Relaxed structures: P42/mnm MoO2(100) on Pn-3m SiC2N4(100)

10 cells of MoO2(100) on 3 of SiC2N4(100), with [01-3] along [011]; the film is strained by +1.9% and −2.4% in the plane and +0.3% along its normal. The learned potential PET-MAD placed the film on the substrate, for up to three pairs of terminations. DFT then relaxed up to 6 Å on each side of the interface, with the rest of the substrate held and the rest of the film rigid, and the same atoms of each slab alone.

The interface (36 C, 50 Mo, 72 N, 100 O and 18 Si atoms), relaxed in r2SCAN+rVV10:
276
Lattice="6.6394 6.6394 0 -13.2788 6.6394 0 0 0 44.8" pbc="T T F"
N -0.389 0.354 6.686
N -7.029 6.994 6.686
N -0.389 6.994 6.686
C -0.678 1.147 7.497
C -7.317 7.787 7.497
C -0.678 7.787 7.497
N -0.917 2.094 8.366
N -7.557 8.734 8.366
N -0.917 8.734 8.366
Si -2.165 2.384 9.317
Si -8.804 9.023 9.317
Si -2.165 9.023 9.317
N -10.128 8.054 9.547
N -3.488 8.054 9.547
N 3.151 8.054 9.547
C -11.18 7.904 10.139
C -4.541 7.904 10.139
C 2.099 7.904 10.139
N -2.275 3.817 10.175
N -8.915 10.457 10.175
N -2.275 10.457 10.175
C -8.171 4.778 10.32
C -1.532 4.778 10.32
C -8.171 11.418 10.32
N -7.532 5.762 10.504
N -0.893 5.762 10.504
N 5.747 5.762 10.504
N 1.057 1.089 10.695
N -5.583 7.728 10.695
N 1.057 7.728 10.695
Si -13.224 6.684 11.576
Si -6.585 6.684 11.576
Si 0.055 6.684 11.576
N -0.966 0.966 12.505
N -5.673 5.673 12.505
N 0.966 5.674 12.505
N -7.605 7.605 12.505
N -0.966 7.605 12.505
N -5.673 12.313 12.505
C -1.66 1.66 13.199
C -4.98 4.98 13.199
C 1.66 4.98 13.199
C -8.299 8.299 13.199
C -1.66 8.299 13.199
C -4.98 11.619 13.199
N -2.354 2.354 13.893
N -4.286 4.286 13.893
N 2.354 4.286 13.893
N -8.993 8.993 13.893
N -2.354 8.993 13.893
N -4.286 10.925 13.893
Si -3.32 3.32 14.859
Si 3.32 3.32 14.859
Si -3.32 9.959 14.859
N -4.286 2.354 15.825
N 2.354 2.354 15.825
N -2.354 4.286 15.825
N 4.286 4.286 15.825
N -4.286 8.993 15.825
N -2.354 10.925 15.825
C 1.66 1.66 16.519
C -8.299 4.98 16.519
C -1.66 4.98 16.519
C 4.98 4.98 16.519
C -4.98 8.299 16.519
C 1.66 8.299 16.519
N 0.966 0.966 17.213
N -7.605 5.673 17.213
N -0.966 5.673 17.213
N 5.674 5.674 17.213
N -5.673 7.605 17.213
N 0.966 7.605 17.213
Si 0 0 18.179
Si -6.639 6.639 18.179
Si 0 6.639 18.179
N -0.966 0.966 19.145
N -5.673 5.673 19.145
N 0.966 5.674 19.145
N -7.605 7.605 19.145
N -0.966 7.605 19.145
N -5.673 12.313 19.145
C -1.66 1.66 19.838
C -4.98 4.98 19.838
C 1.66 4.98 19.838
C -8.299 8.299 19.838
C -1.66 8.299 19.838
C -4.98 11.619 19.838
N -2.354 2.354 20.532
N -4.286 4.286 20.532
N 2.354 4.286 20.532
N -8.993 8.993 20.532
N -2.354 8.993 20.532
N -4.286 10.925 20.532
Si -3.475 3.159 21.466
Si 3.419 3.42 21.5
Si -3.285 9.997 21.502
N 2.052 8.685 22.068
N -8.76 11.108 22.234
N -2.334 11.025 22.433
N -4.211 9.041 22.539
N 2.527 2.575 22.653
N -2.609 3.94 22.665
C 1.205 8.177 22.746
C 4.885 5.452 22.822
C -8.068 5.036 22.871
C -4.439 7.9 22.86
C 1.466 2.178 23.069
C -1.686 4.534 23.15
N -4.657 6.758 23.186
N -7.198 5.763 23.3
N 5.247 6.452 23.39
N 0.312 7.656 23.392
N 0.404 1.778 23.484
N -0.777 5.099 23.693
Si -5.698 5.755 24.046
N -5.075 4.194 24.246
N 1.858 5.513 24.169
Si 0.306 6.212 24.299
Si -0.438 0.683 24.465
C 2.835 5.396 24.876
C -4.117 3.934 24.975
C -11.302 6.561 25.242
N -12.531 6.297 25.254
N -10.122 6.652 25.39
N 3.842 5.201 25.524
O -1.312 1.43 25.628
O -5.771 6.375 25.596
N -3.171 3.659 25.666
O -0.095 6.518 25.848
O -2.956 7.076 25.759
O 1.105 2.918 25.888
O -7.985 4.698 25.923
O 2.376 7.759 25.928
O -6.899 10.265 26.08
O -4.109 10.733 26.137
O -9.4 9.149 26.201
Mo -2.897 2.086 26.939
Mo -9.413 5.43 26.927
Mo -8.62 10.758 26.932
Mo 0.84 7.995 27.042
Mo -5.624 11.157 26.976
Mo -0.52 2.724 27.063
Mo -7.092 5.962 27.11
Mo -4.327 6.799 27.052
Mo -1.596 7.353 27.11
Mo 2.401 3.173 27.18
O -4.602 2.721 27.943
O -11.35 5.987 27.946
O -5.995 7.52 27.855
O -7.309 12.018 27.878
O -3.244 8.117 28.019
O -0.721 8.83 27.98
O -2.01 3.37 28.136
O 0.619 4.024 28.081
O 3.152 4.705 28.105
O -8.569 6.818 28.064
O -4.003 5.449 28.242
O -0.025 1.411 28.265
O -1.308 5.996 28.421
O 1.244 6.786 28.372
O 3.996 7.294 28.379
O -8.041 9.526 28.448
O -2.655 10.84 28.418
O -6.654 4.741 28.48
O -5.306 10.015 28.471
O -10.634 8.602 28.553
Mo -4.91 4.055 29.439
Mo 5.667 6.686 29.413
Mo -11.852 7.262 29.447
Mo -2.544 4.7 29.481
Mo 0.368 5.377 29.484
Mo 2.76 6.056 29.474
Mo -8.878 8.084 29.507
Mo -6.527 8.725 29.474
Mo -3.582 9.433 29.489
Mo -1.203 10.046 29.511
O 4.486 5.391 30.449
O -4.784 8.065 30.433
O -0.84 4.094 30.517
O -10.127 6.703 30.46
O 0.534 9.385 30.45
O -6.138 12.561 30.524
O -3.461 3.328 30.566
O 1.86 4.669 30.578
O -7.396 7.314 30.555
O -2.114 8.652 30.572
O -1.442 1.366 30.837
O 1.155 2.003 30.861
O -8.128 4.681 30.916
O -5.423 5.362 30.858
O -2.83 6.037 30.863
O -0.127 6.687 30.867
O 2.487 7.362 30.877
O -9.413 9.32 30.918
O -6.798 9.976 30.903
O -4.104 10.661 30.895
Mo -3.064 2.053 31.931
Mo -0.408 2.717 31.931
Mo 2.248 3.381 31.931
Mo -9.703 5.372 31.931
Mo -7.048 6.037 31.931
Mo -4.392 6.7 31.931
Mo -1.736 7.364 31.931
Mo 0.92 8.028 31.931
Mo -8.376 10.684 31.931
Mo -5.72 11.348 31.931
O -4.661 2.735 33.014
O -2.005 3.399 33.014
O 0.651 4.063 33.014
O 3.307 4.727 33.014
O -11.3 6.055 33.014
O -8.644 6.719 33.014
O -5.989 7.383 33.014
O -3.333 8.047 33.014
O -0.677 8.711 33.014
O -7.317 12.03 33.014
O -0.007 1.419 33.364
O -6.646 4.738 33.364
O -3.99 5.402 33.364
O -1.334 6.066 33.364
O 1.321 6.73 33.364
O 3.977 7.394 33.364
O -10.63 8.722 33.364
O -7.974 9.386 33.364
O -5.318 10.05 33.364
O -2.662 10.714 33.364
Mo -5.047 4.027 34.362
Mo -2.391 4.691 34.362
Mo 0.265 5.355 34.362
Mo 2.92 6.019 34.362
Mo 5.576 6.683 34.362
Mo -11.686 7.347 34.362
Mo -9.03 8.011 34.362
Mo -6.375 8.675 34.362
Mo -3.719 9.339 34.362
Mo -1.063 10.003 34.362
O -3.451 3.346 35.51
O -0.795 4.01 35.51
O 1.861 4.674 35.51
O 4.517 5.338 35.51
O -10.09 6.666 35.51
O -7.434 7.33 35.51
O -4.779 7.994 35.51
O -2.123 8.657 35.51
O 0.533 9.321 35.51
O -6.106 12.641 35.51
O -1.449 1.277 35.941
O 1.207 1.941 35.941
O -8.088 4.597 35.941
O -5.433 5.261 35.941
O -2.777 5.925 35.941
O -0.121 6.589 35.941
O 2.535 7.253 35.941
O -9.416 9.245 35.941
O -6.761 9.909 35.941
O -4.105 10.573 35.941
Mo -3.071 2.063 36.795
Mo -0.415 2.727 36.795
Mo 2.241 3.391 36.795
Mo -9.71 5.383 36.795
Mo -7.055 6.047 36.795
Mo -4.399 6.711 36.795
Mo -1.743 7.375 36.795
Mo 0.913 8.039 36.795
Mo -8.382 10.694 36.795
Mo -5.727 11.358 36.795
O -1.786 2.579 38.115
O 0.87 3.242 38.115
O 3.526 3.906 38.115
O -8.425 5.898 38.115
O -5.769 6.562 38.115
O -3.114 7.226 38.115
O -0.458 7.89 38.115
O 2.198 8.554 38.115
O -7.097 11.21 38.115
O -4.441 11.874 38.115

The strained slab of P42/mnm MoO2(100) alone (50 Mo and 100 O atoms), relaxed in r2SCAN+rVV10:
150
Lattice="6.6394 6.6394 0 -13.2788 6.6394 0 0 0 25.6" pbc="T T F"
O -1.694 2.068 6.697
O 1.013 2.73 6.701
O -8.282 5.383 6.702
O -5.678 6.052 6.697
O -2.971 6.713 6.701
O -0.366 7.38 6.697
O 2.341 8.04 6.702
O -9.661 10.036 6.697
O -6.955 10.696 6.701
O -4.35 11.365 6.696
Mo -3.061 2.02 8.041
Mo -0.433 2.783 7.975
Mo 2.25 3.348 8.04
Mo -9.729 5.439 7.975
Mo -7.044 6.004 8.041
Mo -4.417 6.767 7.975
Mo -1.733 7.332 8.04
Mo 0.894 8.095 7.975
Mo -8.401 10.751 7.975
Mo -5.717 11.316 8.04
O -4.678 2.968 8.695
O -2.111 3.606 8.711
O 0.634 4.295 8.695
O 3.2 4.934 8.711
O -11.407 6.262 8.711
O -8.661 6.951 8.695
O -6.095 7.589 8.711
O -3.35 8.279 8.695
O -0.784 8.917 8.711
O -7.333 12.262 8.695
O -0.074 1.583 9.311
O -4.057 5.566 9.31
O 1.254 6.895 9.311
O -8.041 9.55 9.31
O -2.73 10.878 9.311
O -6.666 4.738 9.368
O -1.355 6.066 9.368
O 3.957 7.394 9.368
O -10.65 8.722 9.368
O -5.338 10.05 9.368
Mo -4.932 4.097 10.389
Mo -2.565 4.707 10.392
Mo 0.379 5.425 10.389
Mo 2.747 6.035 10.392
Mo 5.691 6.753 10.389
Mo -11.86 7.362 10.392
Mo -8.916 8.081 10.389
Mo -6.548 8.69 10.392
Mo -3.605 9.409 10.389
Mo -1.237 10.018 10.392
O -0.82 4.043 11.314
O 4.492 5.371 11.314
O -10.115 6.698 11.314
O -4.803 8.026 11.314
O 0.508 9.354 11.314
O -3.454 3.279 11.415
O 1.858 4.607 11.415
O -7.438 7.263 11.415
O -2.126 8.59 11.415
O -6.11 12.574 11.415
O -1.44 1.342 11.793
O 1.168 1.999 11.803
O -8.128 4.655 11.803
O -5.424 5.325 11.793
O -2.816 5.982 11.803
O -0.113 6.653 11.793
O 2.495 7.31 11.803
O -9.408 9.309 11.793
O -6.8 9.966 11.803
O -4.096 10.637 11.793
Mo -3.066 2.049 12.839
Mo -0.41 2.713 12.839
Mo 2.246 3.377 12.839
Mo -9.705 5.368 12.839
Mo -7.049 6.032 12.839
Mo -4.393 6.696 12.839
Mo -1.738 7.36 12.839
Mo 0.918 8.024 12.839
Mo -8.377 10.68 12.839
Mo -5.721 11.344 12.839
O -4.662 2.731 13.922
O -2.006 3.395 13.922
O 0.649 4.059 13.922
O 3.305 4.723 13.922
O -11.302 6.051 13.922
O -8.646 6.715 13.922
O -5.99 7.379 13.922
O -3.334 8.043 13.922
O -0.679 8.707 13.922
O -7.318 12.026 13.922
O -0.008 1.415 14.272
O -6.648 4.734 14.272
O -3.992 5.398 14.272
O -1.336 6.062 14.272
O 1.32 6.726 14.272
O 3.976 7.39 14.272
O -10.631 8.718 14.272
O -7.975 9.382 14.272
O -5.32 10.046 14.272
O -2.664 10.71 14.272
Mo -5.048 4.023 15.27
Mo -2.393 4.687 15.27
Mo 0.263 5.351 15.27
Mo 2.919 6.015 15.27
Mo 5.575 6.679 15.27
Mo -11.688 7.343 15.27
Mo -9.032 8.007 15.27
Mo -6.376 8.671 15.27
Mo -3.721 9.335 15.27
Mo -1.065 9.999 15.27
O -3.452 3.342 16.418
O -0.796 4.006 16.418
O 1.859 4.67 16.418
O 4.515 5.334 16.418
O -10.092 6.662 16.418
O -7.436 7.326 16.418
O -4.78 7.99 16.418
O -2.124 8.653 16.418
O 0.531 9.317 16.418
O -6.108 12.637 16.418
O -1.45 1.273 16.849
O 1.205 1.937 16.849
O -8.09 4.593 16.849
O -5.434 5.257 16.849
O -2.778 5.921 16.849
O -0.123 6.585 16.849
O 2.533 7.249 16.849
O -9.418 9.241 16.849
O -6.762 9.905 16.849
O -4.106 10.569 16.849
Mo -3.072 2.059 17.703
Mo -0.417 2.723 17.703
Mo 2.239 3.387 17.703
Mo -9.712 5.379 17.703
Mo -7.056 6.043 17.703
Mo -4.4 6.707 17.703
Mo -1.745 7.371 17.703
Mo 0.911 8.035 17.703
Mo -8.384 10.69 17.703
Mo -5.728 11.354 17.703
O -1.787 2.575 19.023
O 0.869 3.238 19.023
O 3.524 3.902 19.023
O -8.427 5.894 19.023
O -5.771 6.558 19.023
O -3.115 7.222 19.023
O -0.459 7.886 19.023
O 2.197 8.55 19.023
O -7.099 11.206 19.023
O -4.443 11.87 19.023
